Relaxed structures from a DFT study of these cases:
- tetrakis(dimethylamido)hafnium adsorbed on a full inhibitor layer of iodoethane (bound by EtI → C2H5* + I*; 1.7 per nm²) on amorphous HfO2 with 6.7 OH per nm²
- the reaction O-H* + Hf(NMe2)4 → O-Hf(NMe2)3* + HNMe2 (Hf(NMe2)4 = tetrakis(dimethylamido)hafnium) at a full inhibitor layer of iodoethane (bound by EtI → C2H5* + I*; 1.7 per nm²) on amorphous HfO2 with 6.7 OH per nm²
- the reaction Hf(NMe2)4 → HfC8H24N4(H)* (in which the surface's O-H bond parts, with what it took from the surface in brackets; Hf(NMe2)4 = tetrakis(dimethylamido)hafnium) at a full inhibitor layer of iodoethane (bound by EtI → C2H5* + I*; 1.7 per nm²) on amorphous HfO2 with 6.7 OH per nm²
- the reaction [I]* + Hf(NMe2)4 → NMe2* + [I]Hf(NMe2)3 (Hf(NMe2)4 = tetrakis(dimethylamido)hafnium) at a full inhibitor layer of iodoethane (bound by EtI → C2H5* + I*; 1.7 per nm²) on amorphous HfO2 with 6.7 OH per nm²
- tetrakis(dimethylamido)hafnium adsorbed on a full inhibitor layer of iodoethane (bound by EtI → C2H5* + I*; 1.7 per nm²), less one molecule per cell, on amorphous HfO2 with 6.7 OH per nm²
- the reaction O-H* + Hf(NMe2)4 → O-Hf(NMe2)3* + HNMe2 (Hf(NMe2)4 = tetrakis(dimethylamido)hafnium) at a full inhibitor layer of iodoethane (bound by EtI → C2H5* + I*; 1.7 per nm²), less one molecule per cell, on amorphous HfO2 with 6.7 OH per nm²
- the reaction [I]* + Hf(NMe2)4 → NMe2* + [I]Hf(NMe2)3 (Hf(NMe2)4 = tetrakis(dimethylamido)hafnium) at a full inhibitor layer of iodoethane (bound by EtI → C2H5* + I*; 1.7 per nm²), less one molecule per cell, on amorphous HfO2 with 6.7 OH per nm²
- the reaction Hf(NMe2)4 → HfC8H24N4(H)* (in which the surface's O-H bond parts, with what it took from the surface in brackets; Hf(NMe2)4 = tetrakis(dimethylamido)hafnium) at a full inhibitor layer of iodoethane (bound by EtI → C2H5* + I*; 1.7 per nm²), less one molecule per cell, on amorphous HfO2 with 6.7 OH per nm²

They can include metastable forms and reference structures, such as a clean host or a free molecule. Learned potentials proposed many of the starting structures, and made any amorphous part.

A slab (C10H43Hf29IN4O63), relaxed in r2SCAN+rVV10 with the first 49 atoms held:
150
Lattice="11.0452 0 0 -0.3012 10.8186 0 0 0 32.5" pbc="T T F"
H 3.936 6.808 6
O 4.147 7.473 6.655
H 0.503 1.544 7.021
H 2.618 3.776 7.005
O 1.034 0.885 7.479
O 1.971 3.436 7.627
H 6.892 8.544 7.691
O 1.544 9.102 7.869
O 9.528 8.735 8.066
Hf 3.057 7.979 8.209
H 4.377 10.627 8.22
O 2.018 6.307 8.3
O 4.565 9.685 8.312
O 6.901 8.257 8.61
Hf -0.088 9.996 8.559
O 10.165 4.413 8.75
Hf 2.333 1.742 8.914
O 4.261 1.958 8.916
Hf 1.026 4.792 8.981
H 6.879 6.044 8.958
O 9.872 0.572 9.287
O 6.962 5.309 9.578
O 7.571 2.533 9.751
Hf 8.725 8.243 9.782
O 1.72 0.124 9.932
Hf 5.617 9.168 10.042
O 1.548 3.061 10.13
Hf 8.717 4.309 10.109
O 3.958 7.954 10.117
Hf 5.618 2.347 10.356
O 9.403 6.454 10.389
O 10.53 9.066 10.431
O 5.564 0.263 10.567
Hf 8.797 1.012 10.78
O 7.66 9.826 10.836
O 0.983 5.385 10.872
O 5.046 4.194 10.951
O 6.887 7.56 10.973
O 9.74 2.813 11.216
Hf 6.206 5.764 11.69
O 1.466 8.172 11.661
Hf 0.733 10.249 11.7
Hf -0.152 6.857 11.828
Hf 0.517 3.438 11.92
O 7.726 4.499 11.956
O 4.279 2.079 12.061
O 6.846 1.814 12.203
Hf 3.387 7.977 12.179
O 5.192 9.052 12.168
O 9.961 0.18 12.265
O 1 1.493 12.36
O 4.172 6.14 12.36
O 10.288 5.051 12.621
O 2.776 10.186 12.578
Hf 5.156 0.315 12.653
Hf 4.034 3.941 12.797
O 9.422 8.099 12.818
Hf 7.382 8.698 12.752
O 2.054 4.082 13.144
O 6.77 6.897 13.46
O 6.694 10.467 13.497
Hf 7.431 3.175 13.6
O 5.785 4.379 13.612
O 0.432 9.902 13.737
Hf 10.75 1.061 13.993
O 0.448 6.841 13.951
O -0.047 3.146 14.196
O 8.828 1.77 14.307
O 3.015 8.094 14.261
O 4.452 0.087 14.557
O 3.827 2.743 14.56
Hf 10.254 5.144 14.616
Hf 10.141 8.623 14.759
Hf 2.241 10.12 14.768
O 8.29 4.716 14.872
O 7.911 8.759 14.864
O 6.457 1.924 14.964
H 5.617 5.118 15.05
O 1.537 1.192 15.078
Hf 1.896 3.298 15.052
Hf 7.824 0.212 15.159
O 3.127 5.115 15.331
Hf 7.469 6.703 15.382
Hf 1.96 6.865 15.405
O 9.566 10.538 15.386
O 9.515 6.85 15.621
Hf 4.703 1.575 15.947
O 0.733 4.95 15.921
O 5.741 5.615 15.918
O 0.981 8.625 15.893
O 6.403 0.226 16.725
H 4.213 7.643 16.729
O 3.094 10.782 16.71
O 3.044 2.89 16.906
H 6.373 3.456 16.913
O 3.498 7.06 17.012
O 5.457 3.244 17.124
Hf 4.115 4.901 17.083
O 7.053 7.511 17.157
H 5.906 10.275 17.267
H 2.765 0.132 17.421
H 7.982 9.34 17.362
H 1.429 4.949 17.489
H 2.638 2.626 17.76
C 7.583 8.508 17.969
O 2.202 5.075 18.084
H 9.493 7.581 18.235
H 0.645 7.124 18.456
H 6.784 8.934 18.602
H -0.11 3.982 18.682
H 1.077 8.813 18.787
H 2.927 7.398 18.931
C 8.701 8.002 18.857
H 9.784 5.294 18.999
H 6.32 6.373 18.987
H 4.856 7.326 19.058
C 0.995 7.811 19.223
N 4.567 5.22 19.308
H 6.403 4.144 19.51
C 10.408 4.52 19.471
C 5.351 6.455 19.487
H 8.339 7.222 19.528
H 9.117 8.816 19.456
N 2.3 7.36 19.742
H 4.949 3.174 19.773
C 5.388 4.156 19.929
H 9.733 3.797 19.953
H 0.271 7.826 20.035
I 2.263 2.061 20.096
Hf 2.317 5.044 20.195
N 0.287 5.081 20.439
H 2.731 9.342 20.378
H 5.552 6.656 20.547
C 2.768 8.314 20.76
H 5.48 4.322 21.01
H 3.786 8.081 21.058
H 9.9 6.441 21.199
C 10.611 5.677 21.544
H 2.124 8.244 21.637
H 10.027 4.924 22.095
N 2.927 5.225 22.149
H 0.253 6.151 22.246
H 4.641 6.443 22.197
H 1.324 3.908 22.591
C 4.012 5.855 22.862
C 2.159 4.407 23.085
H 4.656 5.111 23.353
H 2.791 3.624 23.527
H 3.64 6.525 23.652
H 1.755 5.017 23.906

A slab (C4H25Hf28NO63), relaxed in r2SCAN+rVV10 with the first 49 atoms held:
121
Lattice="11.0452 0 0 -0.3012 10.8186 0 0 0 32.5" pbc="T T F"
H 3.936 6.808 6
O 4.147 7.473 6.655
H 0.503 1.544 7.021
H 2.618 3.776 7.005
O 1.034 0.885 7.479
O 1.971 3.436 7.627
H 6.892 8.544 7.691
O 1.544 9.102 7.869
O 9.528 8.735 8.066
Hf 3.057 7.979 8.209
H 4.377 10.627 8.22
O 2.018 6.307 8.3
O 4.565 9.685 8.312
O 6.901 8.257 8.61
Hf -0.088 9.996 8.559
O 10.165 4.413 8.75
Hf 2.333 1.742 8.914
O 4.261 1.958 8.916
Hf 1.026 4.792 8.981
H 6.879 6.044 8.958
O 9.872 0.572 9.287
O 6.962 5.309 9.578
O 7.571 2.533 9.751
Hf 8.725 8.243 9.782
O 1.72 0.124 9.932
Hf 5.617 9.168 10.042
O 1.548 3.061 10.13
Hf 8.717 4.309 10.109
O 3.958 7.954 10.117
Hf 5.618 2.347 10.356
O 9.403 6.454 10.389
O 10.53 9.066 10.431
O 5.564 0.263 10.567
Hf 8.797 1.012 10.78
O 7.66 9.826 10.836
O 0.983 5.385 10.872
O 5.046 4.194 10.951
O 6.887 7.56 10.973
O 9.74 2.813 11.216
Hf 6.206 5.764 11.69
O 1.466 8.172 11.661
Hf 0.733 10.249 11.7
Hf -0.152 6.857 11.828
Hf 0.517 3.438 11.92
O 7.726 4.499 11.956
O 4.279 2.079 12.061
O 6.846 1.814 12.203
Hf 3.387 7.977 12.179
O 5.192 9.052 12.168
O 9.965 0.183 12.266
O 4.174 6.147 12.346
O 0.996 1.493 12.365
O 10.289 5.045 12.614
O 2.784 10.198 12.577
Hf 5.13 0.313 12.657
Hf 4.018 3.955 12.785
O 9.408 8.111 12.826
Hf 7.375 8.701 12.756
O 2.044 4.083 13.147
O 6.784 6.88 13.448
O 6.687 10.467 13.506
Hf 7.429 3.164 13.592
O 5.789 4.387 13.583
O 0.436 9.906 13.742
O 0.422 6.849 13.928
Hf 10.758 1.068 14
O -0.046 3.144 14.235
O 8.825 1.771 14.301
O 3.016 8.109 14.258
O 3.862 2.746 14.511
O 4.458 0.115 14.579
Hf 10.295 5.125 14.602
O 8.313 4.722 14.841
Hf 10.141 8.625 14.763
Hf 2.258 10.113 14.767
H 5.64 5.112 14.938
O 7.877 8.719 14.906
O 6.47 1.965 15.029
O 1.546 1.196 15.085
Hf 1.948 3.304 15.103
Hf 7.803 0.227 15.164
O 3.241 5.191 15.226
Hf 7.503 6.638 15.33
Hf 1.923 6.832 15.374
O 9.544 10.53 15.385
O 9.53 6.836 15.622
O 5.782 5.546 15.849
O 0.818 5 15.873
O 0.981 8.619 15.884
Hf 4.662 1.641 15.969
O 3.362 0.025 16.731
O 6.407 0.163 16.739
O 3.071 3.037 16.851
H 6.427 3.361 17.05
Hf 4.143 4.853 16.978
H 5.82 10.143 17.117
O 3.002 6.685 17.224
H 2.642 0.301 17.309
O 5.508 3.197 17.288
O 7.14 7.237 17.301
H 8.425 8.835 17.483
H 3.092 7.333 17.924
H 6.181 6.553 17.972
C 7.929 8.087 18.114
H 9.638 6.79 18.21
O 5.41 5.971 18.475
H 1.23 5.134 18.588
H 2.832 3.437 18.763
H 7.265 8.635 18.797
C 8.967 7.306 18.898
N 3.096 4.347 19.143
H 5.888 5.374 19.059
C 1.864 5.074 19.471
H 8.488 6.567 19.546
H 9.559 7.978 19.525
H 2.113 6.087 19.789
H 4.801 3.544 20.056
C 3.937 4.153 20.324
H 1.318 4.582 20.284
H 4.277 5.121 20.692
H 3.392 3.651 21.132
